Relaxed structures: SrAg2GeS4

In SrAg2GeS4, a fraction x of the Sr atoms was replaced by Ca. Every composition used one cell of 16 atoms with 2 of these sites, and the atoms and the lattice relaxed.

SrAg2GeS4 (I222), relaxed in HSE06 (VASP):
{"group": "I222", "cell": {"a": 6.797, "b": 6.961, "c": 7.713}, "sites": [["Ag", "4i", 0, 0, 0.2893], ["Ge", "2d", 0, 0.5, 0], ["S", "8k", 0.1884, 0.3147, 0.8363], ["Sr", "2b", 0, 0.5, 0.5]]}

SrAg2GeS4 (I222), relaxed in LDA (GPAW):
{"group": "I222", "cell": {"a": 6.667, "b": 6.676, "c": 7.534}, "sites": [["Ag", "4i", 0, 0, 0.3054], ["Ge", "2b", 0, 0.5, 0.5], ["S", "8k", 0.1948, 0.3077, 0.6668], ["Sr", "2d", 0, 0.5, 0]]}

SrCaAg4Ge2S8 (P222), relaxed in PBEsol (VASP):
{"group": "P222", "cell": {"a": 6.745, "b": 6.816, "c": 7.412}, "sites": [["Ag", "2q", 0, 0, 0.2998], ["Ag", "2t", 0.5, 0.5, 0.1994], ["Ca", "1b", 0.5, 0, 0], ["Ge", "1c", 0, 0.5, 0], ["Ge", "1f", 0.5, 0, 0.5], ["S", "4u", 0.193, 0.3069, 0.8333], ["S", "4u", 0.3117, 0.1865, 0.3233], ["Sr", "1g", 0, 0.5, 0.5]]}

SrCaAg4Ge2S8 (P222), relaxed in r2SCAN (VASP):
{"group": "P222", "cell": {"a": 6.818, "b": 6.979, "c": 7.455}, "sites": [["Ag", "2q", 0, 0, 0.2975], ["Ag", "2t", 0.5, 0.5, 0.2009], ["Ca", "1b", 0.5, 0, 0], ["Ge", "1c", 0, 0.5, 0], ["Ge", "1f", 0.5, 0, 0.5], ["S", "4u", 0.1906, 0.3123, 0.834], ["S", "4u", 0.314, 0.1816, 0.3245], ["Sr", "1g", 0, 0.5, 0.5]]}

SrCaAg4Ge2S8 (P222), relaxed in LDA (GPAW):
{"group": "P222", "cell": {"a": 6.685, "b": 6.7, "c": 7.333}, "sites": [["Ag", "2q", 0, 0, 0.3025], ["Ag", "2t", 0.5, 0.5, 0.1974], ["Ca", "1c", 0, 0.5, 0], ["Ge", "1b", 0.5, 0, 0], ["Ge", "1g", 0, 0.5, 0.5], ["S", "4u", 0.1897, 0.3107, 0.6773], ["S", "4u", 0.3031, 0.1943, 0.1667], ["Sr", "1f", 0.5, 0, 0.5]]}

CaAg2GeS4 (I222), relaxed in HSE06 (VASP):
{"group": "I222", "cell": {"a": 6.8, "b": 7.143, "c": 7.358}, "sites": [["Ag", "4g", 0, 0.2864, 0], ["Ca", "2b", 0, 0.5, 0.5], ["Ge", "2c", 0, 0, 0.5], ["S", "8k", 0.1866, 0.1833, 0.3288]]}

CaAg2GeS4 (I222), relaxed in LDA (GPAW):
{"group": "I222", "cell": {"a": 6.728, "b": 6.78, "c": 7.07}, "sites": [["Ag", "4i", 0, 0, 0.2961], ["Ca", "2b", 0, 0.5, 0.5], ["Ge", "2d", 0, 0.5, 0], ["S", "8k", 0.1906, 0.3112, 0.8192]]}
